Relaxed surfaces of Ca4GaCu3 (Amm2)

Miller indices refer to the conventional cell with roughly a = 8.5 Å, b = 4.1 Å, c = 11.0 Å. A slab's termination, or an adsorbate's site, needn't be the most stable one. Unless it was free, the lattice is the bulk crystal's, which may come from another functional.

A (001) slab (8 Ca, 6 Cu and 2 Ga atoms), relaxed in RPBE with the first 8 atoms held:
16
Lattice="4.2468 0 0 0 8.6792 0 0 0 23.8615" pbc="T T F"
Ca 0 2.237 6.32
Ca 0 6.442 6.32
Ga 2.123 0 7.108
Cu 2.123 4.34 7.303
Cu 2.123 2.162 8.529
Cu 2.123 6.517 8.529
Ca 0 0 9.472
Ca 0 4.34 9.464
Ca 2.123 2.242 11.896
Ca 2.123 6.437 11.896
Ga 0 0 12.772
Cu 0 4.34 12.914
Cu 0 2.159 14.132
Cu 0 6.52 14.132
Ca 2.123 0 15.081
Ca 2.123 4.34 15.081

A (001) slab with H added as an adsorbate (16 Ca, 12 Cu, 4 Ga and 1 H atoms), relaxed in RPBE with the first 16 atoms held:
33
Lattice="8.4937 0 0 0 8.6792 0 0 0 23.8615" pbc="T T F"
Ca 0 2.237 6.32
Ca 4.247 2.237 6.32
Ca 0 6.442 6.32
Ca 4.247 6.442 6.32
Ga 2.123 0 7.108
Ga 6.37 0 7.108
Cu 2.123 4.34 7.303
Cu 6.37 4.34 7.303
Cu 2.123 2.162 8.529
Cu 6.37 2.162 8.529
Cu 2.123 6.517 8.529
Cu 6.37 6.517 8.529
Ca 0 0 9.472
Ca 4.247 0 9.472
Ca 0 4.34 9.464
Ca 4.247 4.34 9.464
Ca 2.095 2.226 11.912
Ca 6.363 2.212 11.899
Ca 2.107 6.464 11.862
Ca 6.414 6.466 11.907
Ga 4.209 0.005 12.802
Cu 8.474 4.363 12.849
Ga 8.469 8.655 12.761
Cu 4.22 4.344 12.874
Cu 0 2.175 14.08
Cu 4.202 2.182 14.096
Cu 4.274 6.518 14.054
Cu 0.047 6.554 14.239
Ca 6.355 0.028 15
Ca 6.354 4.339 15
Ca 2.074 4.433 15.047
Ca 2.063 8.6 15.066
H 0.863 6.468 15.694

A (001) slab with H added as an adsorbate (16 Ca, 12 Cu, 4 Ga and 1 H atoms), relaxed in RPBE with the first 16 atoms held:
33
Lattice="8.4937 0 0 0 8.6792 0 0 0 23.8615" pbc="T T F"
Ca 2.123 0 6.309
Ca 6.37 0 6.309
Ca 2.123 4.34 6.31
Ca 6.37 4.34 6.31
Cu 0 2.16 7.26
Cu 4.247 2.16 7.26
Cu 0 6.52 7.26
Cu 4.247 6.52 7.26
Cu 0 4.34 8.486
Cu 4.247 4.34 8.486
Ga 0 0 8.624
Ga 4.247 0 8.624
Ca 2.123 2.228 9.472
Ca 6.37 2.228 9.472
Ca 2.123 6.451 9.472
Ca 6.37 6.451 9.472
Ca 0.034 0 11.91
Ca 4.282 0 11.907
Ca 0.027 4.34 11.873
Ca 4.193 4.34 11.922
Cu 6.405 2.14 12.876
Cu 2.145 2.177 12.893
Cu 2.145 6.502 12.893
Cu 6.405 6.539 12.876
Cu 6.353 4.34 14.007
Ga 2.134 0 14.208
Cu 2.077 4.34 14.232
Ga 6.451 0 14.255
Ca 4.294 2.211 15.018
Ca 4.294 6.469 15.018
Ca 0.042 2.304 15.076
Ca 0.042 6.376 15.076
H 1.205 4.34 15.701

A (001) slab with H added as an adsorbate (16 Ca, 12 Cu, 4 Ga and 1 H atoms), relaxed in RPBE with the first 16 atoms held:
33
Lattice="8.4937 0 0 0 8.6792 0 0 0 23.8615" pbc="T T F"
Ca 0 2.237 6.32
Ca 4.247 2.237 6.32
Ca 0 6.442 6.32
Ca 4.247 6.442 6.32
Ga 2.123 0 7.108
Ga 6.37 0 7.108
Cu 2.123 4.34 7.303
Cu 6.37 4.34 7.303
Cu 2.123 2.162 8.529
Cu 6.37 2.162 8.529
Cu 2.123 6.517 8.529
Cu 6.37 6.517 8.529
Ca 0 0 9.472
Ca 4.247 0 9.472
Ca 0 4.34 9.464
Ca 4.247 4.34 9.464
Ca 6.377 2.227 11.927
Ca 2.117 6.461 11.885
Ca 6.363 6.454 11.856
Ca 2.127 2.225 11.954
Ga 8.435 8.659 12.742
Cu 8.463 4.363 12.835
Ga 4.282 8.67 12.753
Cu 4.263 4.35 12.853
Cu 0.091 2.148 14.088
Cu 4.251 2.16 14.078
Cu 4.251 6.508 14.071
Cu 8.491 6.509 14.073
H 1.794 2.174 14.418
Ca 6.368 0.005 15.012
Ca 6.372 4.317 15.01
Ca 2.134 4.37 15.017
Ca 2.124 8.642 14.99
